Relaxed surfaces of FeCo6Ga3 (P21/m)

Miller indices refer to the conventional cell with roughly a = 7.0 Å, b = 4.0 Å, c = 8.6 Å, beta = 106.3°. A slab's termination, or an adsorbate's site, needn't be the most stable one. Unless it was free, the lattice is the bulk crystal's, which may come from another functional.

A (10-2) slab with H2O added as an adsorbate (Co48Fe8Ga24H2O, net moment 96.7 μB), relaxed in r2SCAN with the first 40 atoms held:
83
Lattice="8.0748 0 0 0 14.1705 0 0 0 20.2704" pbc="T T F"
Ga 1.009 4.058 5.643
Ga 5.047 4.058 5.643
Ga 1.009 7.231 5.597
Ga 5.047 7.231 5.597
Ga 1.009 12.718 5.627
Ga 5.047 12.718 5.627
Co 3.028 5.635 5.807
Co 7.065 5.635 5.807
Co 3.028 8.676 5.832
Co 7.065 8.676 5.832
Fe 1.009 1.274 5.918
Fe 5.047 1.274 5.918
Co 1.009 10.022 5.925
Co 5.047 10.022 5.925
Co 3.028 11.333 5.931
Co 7.065 11.333 5.931
Co 3.028 2.666 5.96
Co 7.065 2.666 5.96
Co 3.028 14.08 6.06
Co 7.065 14.08 6.06
Co 1.009 5.627 7.707
Co 5.047 5.627 7.707
Ga 3.028 7.136 7.765
Ga 7.065 7.136 7.765
Co 1.009 8.593 7.797
Co 5.047 8.593 7.797
Co 1.009 2.728 7.866
Co 5.047 2.728 7.866
Ga 3.028 4.197 7.856
Ga 7.065 4.197 7.856
Fe 3.028 9.934 7.871
Fe 7.065 9.934 7.871
Co 1.009 11.306 7.914
Co 5.047 11.306 7.914
Co 1.009 14.163 7.935
Co 5.047 14.163 7.935
Co 3.028 1.349 7.951
Co 7.065 1.349 7.951
Ga 3.028 12.72 8.049
Ga 7.065 12.72 8.049
Ga 1.01 7.077 9.713
Ga 5.047 7.076 9.713
Co 1.009 4.278 9.81
Co 5.047 4.279 9.809
Co 3.028 5.637 9.83
Co 7.066 5.637 9.83
Ga 1.01 1.413 9.936
Ga 5.047 1.429 9.915
Co 3.025 2.9 9.897
Co 7.069 2.901 9.896
Co 3.028 8.486 9.853
Co 7.066 8.486 9.853
Fe 1.01 9.857 9.892
Fe 5.047 9.857 9.892
Co 3.025 11.199 9.965
Co 7.069 11.198 9.964
Ga 1.01 12.674 10.035
Ga 5.047 12.655 10.001
Co 3.023 14.167 10.078
Co 7.073 14.166 10.087
Co 1.009 5.728 11.699
Co 5.047 5.727 11.7
Co 1.011 2.975 11.808
Co 5.048 2.986 11.803
Fe 3.025 4.365 11.846
Fe 7.068 4.364 11.845
Co 1.009 8.455 11.837
Co 5.047 8.456 11.836
Co 3.026 9.766 11.842
Co 7.068 9.767 11.842
Co 1.01 11.098 11.934
Co 5.046 11.092 11.93
Co 5.053 14.162 11.965
Co 0.997 0.001 12.057
Ga 3.051 1.6 12.094
Ga 7.044 1.607 12.103
Ga 3.028 7.078 12.139
Ga 7.065 7.079 12.139
Ga 3.046 12.539 12.13
Ga 7.046 12.532 12.14
O 0.914 0.017 14.229
H 1.35 13.383 14.539
H 1.44 0.757 14.557

A (10-2) slab with H2O added as an adsorbate (Co48Fe8Ga24H2O, net moment 96.8 μB), relaxed in r2SCAN with the first 40 atoms held:
83
Lattice="8.0748 0 0 0 14.1705 0 0 0 20.2704" pbc="T T F"
Ga 1.009 4.058 5.643
Ga 5.047 4.058 5.643
Ga 1.009 7.231 5.597
Ga 5.047 7.231 5.597
Ga 1.009 12.718 5.627
Ga 5.047 12.718 5.627
Co 3.028 5.635 5.807
Co 7.065 5.635 5.807
Co 3.028 8.676 5.832
Co 7.065 8.676 5.832
Fe 1.009 1.274 5.918
Fe 5.047 1.274 5.918
Co 1.009 10.022 5.925
Co 5.047 10.022 5.925
Co 3.028 11.333 5.931
Co 7.065 11.333 5.931
Co 3.028 2.666 5.96
Co 7.065 2.666 5.96
Co 3.028 14.08 6.06
Co 7.065 14.08 6.06
Co 1.009 5.627 7.707
Co 5.047 5.627 7.707
Ga 3.028 7.136 7.765
Ga 7.065 7.136 7.765
Co 1.009 8.593 7.797
Co 5.047 8.593 7.797
Co 1.009 2.728 7.866
Co 5.047 2.728 7.866
Ga 3.028 4.197 7.856
Ga 7.065 4.197 7.856
Fe 3.028 9.934 7.871
Fe 7.065 9.934 7.871
Co 1.009 11.306 7.914
Co 5.047 11.306 7.914
Co 1.009 14.163 7.935
Co 5.047 14.163 7.935
Co 3.028 1.349 7.951
Co 7.065 1.349 7.951
Ga 3.028 12.72 8.049
Ga 7.065 12.72 8.049
Ga 1.005 7.077 9.706
Ga 5.05 7.074 9.715
Co 1.002 4.273 9.822
Co 5.053 4.272 9.826
Co 3.029 5.636 9.83
Ga 1.007 1.425 9.908
Ga 5.049 1.427 9.91
Co 3.027 2.897 9.902
Co 7.066 2.906 9.924
Co 7.065 5.62 9.867
Co 3.028 8.488 9.856
Co 7.064 8.495 9.851
Fe 1.01 9.862 9.895
Fe 5.045 9.863 9.894
Co 3.027 11.202 9.971
Co 7.066 11.205 9.969
Ga 1.009 12.658 10.002
Ga 5.045 12.657 10
Co 7.064 14.164 10.032
Co 3.028 14.165 10.096
Co 1.023 5.741 11.69
Co 5.039 5.72 11.7
Co 1.014 2.943 11.799
Co 5.056 2.948 11.805
Fe 3.023 4.351 11.846
Co 1.017 8.465 11.838
Co 5.04 8.471 11.833
Co 3.028 9.779 11.846
Co 7.065 9.783 11.841
Co 0.997 11.118 11.935
Co 5.056 11.12 11.936
Fe 7.067 4.353 11.965
Co 1.071 14.156 11.954
Co 4.981 14.155 11.952
Ga 7.068 1.507 12.084
Ga 3.032 1.608 12.143
Ga 3.034 7.08 12.14
Ga 7.061 7.103 12.086
Ga 7.064 12.601 12.144
Ga 3.025 12.526 12.184
O 7.224 4.369 14.171
H 7.939 4.985 14.382
H 7.534 3.497 14.45

A (10-2) slab with NH3 added as an adsorbate (Co48Fe8Ga24H3N, net moment 96.8 μB), relaxed in r2SCAN with the first 40 atoms held:
84
Lattice="8.0748 0 0 0 14.1705 0 0 0 20.2704" pbc="T T F"
Ga 1.009 4.058 5.643
Ga 5.047 4.058 5.643
Ga 1.009 7.231 5.597
Ga 5.047 7.231 5.597
Ga 1.009 12.718 5.627
Ga 5.047 12.718 5.627
Co 3.028 5.635 5.807
Co 7.065 5.635 5.807
Co 3.028 8.676 5.832
Co 7.065 8.676 5.832
Fe 1.009 1.274 5.918
Fe 5.047 1.274 5.918
Co 1.009 10.022 5.925
Co 5.047 10.022 5.925
Co 3.028 11.333 5.931
Co 7.065 11.333 5.931
Co 3.028 2.666 5.96
Co 7.065 2.666 5.96
Co 3.028 14.08 6.06
Co 7.065 14.08 6.06
Co 1.009 5.627 7.707
Co 5.047 5.627 7.707
Ga 3.028 7.136 7.765
Ga 7.065 7.136 7.765
Co 1.009 8.593 7.797
Co 5.047 8.593 7.797
Co 1.009 2.728 7.866
Co 5.047 2.728 7.866
Ga 3.028 4.197 7.856
Ga 7.065 4.197 7.856
Fe 3.028 9.934 7.871
Fe 7.065 9.934 7.871
Co 1.009 11.306 7.914
Co 5.047 11.306 7.914
Co 1.009 14.163 7.935
Co 5.047 14.163 7.935
Co 3.028 1.349 7.951
Co 7.065 1.349 7.951
Ga 3.028 12.72 8.049
Ga 7.065 12.72 8.049
Ga 1.005 7.074 9.709
Ga 5.05 7.073 9.71
Co 0.999 4.272 9.827
Co 5.056 4.273 9.828
Co 3.028 5.635 9.83
Co 7.065 8.497 9.849
Ga 1.006 1.426 9.91
Ga 5.049 1.426 9.909
Co 3.028 2.896 9.901
Co 7.065 2.908 9.926
Co 7.065 5.617 9.875
Co 3.028 8.488 9.856
Fe 1.01 9.863 9.894
Fe 5.045 9.863 9.894
Co 3.027 11.202 9.971
Co 7.065 11.206 9.969
Ga 1.01 12.658 10.002
Ga 5.045 12.658 10.001
Co 7.065 14.161 10.029
Co 3.027 14.166 10.088
Co 1.024 5.732 11.697
Co 5.033 5.731 11.699
Co 1.011 2.947 11.803
Co 5.048 2.947 11.802
Fe 3.028 4.35 11.846
Co 1.016 8.467 11.835
Co 5.038 8.468 11.834
Co 3.027 9.78 11.848
Co 7.065 9.785 11.84
Co 0.999 11.118 11.936
Co 5.055 11.118 11.936
Fe 7.066 4.352 12.004
Co 1.065 14.156 11.955
Co 4.988 14.155 11.953
Ga 7.064 1.506 12.074
Ga 3.029 1.603 12.141
Ga 3.028 7.081 12.146
Ga 7.064 7.108 12.068
Ga 7.064 12.598 12.145
Ga 3.027 12.533 12.18
N 7.076 4.4 14.171
H 6.147 4.632 14.508
H 7.72 5.107 14.512
H 7.344 3.508 14.572

A (10-2) slab with NH3 added as an adsorbate (Co48Fe8Ga24H3N, net moment 96.7 μB), relaxed in r2SCAN with the first 40 atoms held:
84
Lattice="8.0748 0 0 0 14.1705 0 0 0 20.2704" pbc="T T F"
Ga 1.009 4.058 5.643
Ga 5.047 4.058 5.643
Ga 1.009 7.231 5.597
Ga 5.047 7.231 5.597
Ga 1.009 12.718 5.627
Ga 5.047 12.718 5.627
Co 3.028 5.635 5.807
Co 7.065 5.635 5.807
Co 3.028 8.676 5.832
Co 7.065 8.676 5.832
Fe 1.009 1.274 5.918
Fe 5.047 1.274 5.918
Co 1.009 10.022 5.925
Co 5.047 10.022 5.925
Co 3.028 11.333 5.931
Co 7.065 11.333 5.931
Co 3.028 2.666 5.96
Co 7.065 2.666 5.96
Co 3.028 14.08 6.06
Co 7.065 14.08 6.06
Co 1.009 5.627 7.707
Co 5.047 5.627 7.707
Ga 3.028 7.136 7.765
Ga 7.065 7.136 7.765
Co 1.009 8.593 7.797
Co 5.047 8.593 7.797
Co 1.009 2.728 7.866
Co 5.047 2.728 7.866
Ga 3.028 4.197 7.856
Ga 7.065 4.197 7.856
Fe 3.028 9.934 7.871
Fe 7.065 9.934 7.871
Co 1.009 11.306 7.914
Co 5.047 11.306 7.914
Co 1.009 14.163 7.935
Co 5.047 14.163 7.935
Co 3.028 1.349 7.951
Co 7.065 1.349 7.951
Ga 3.028 12.72 8.049
Ga 7.065 12.72 8.049
Ga 1.009 7.066 9.711
Ga 5.046 7.072 9.718
Co 1.008 4.272 9.816
Co 5.046 4.272 9.814
Co 3.029 5.633 9.832
Co 7.062 5.633 9.831
Co 3.03 8.492 9.846
Co 7.062 8.492 9.844
Ga 1.01 1.432 9.912
Ga 5.046 1.429 9.908
Co 3.028 2.899 9.901
Co 7.064 2.896 9.898
Fe 1.008 9.865 9.919
Fe 5.046 9.865 9.891
Co 7.077 0.005 10.032
Co 3.02 11.205 9.983
Co 7.071 11.207 9.986
Ga 5.047 12.661 10.005
Ga 1.008 12.626 10.058
Co 3.017 14.169 10.072
Co 1.008 5.698 11.703
Co 5.044 5.708 11.703
Co 0.998 2.96 11.813
Co 5.053 2.957 11.806
Fe 3.027 4.345 11.848
Fe 7.062 4.347 11.847
Co 1.007 8.398 11.788
Co 5.044 8.458 11.83
Co 3.021 9.73 11.825
Co 7.065 9.719 11.821
Co 5.058 11.099 11.935
Co 1.046 0.016 11.959
Co 5.004 0.028 11.952
Ga 3.025 1.613 12.134
Ga 7.063 1.562 12.115
Ga 3.031 7.059 12.131
Ga 7.057 7.057 12.131
Co 0.995 11.114 12.109
Ga 3.057 12.577 12.129
Ga 7.032 12.639 12.109
N 0.954 10.8 14.198
H 1.256 9.858 14.429
H 0.015 10.92 14.563
H 1.561 11.455 14.68
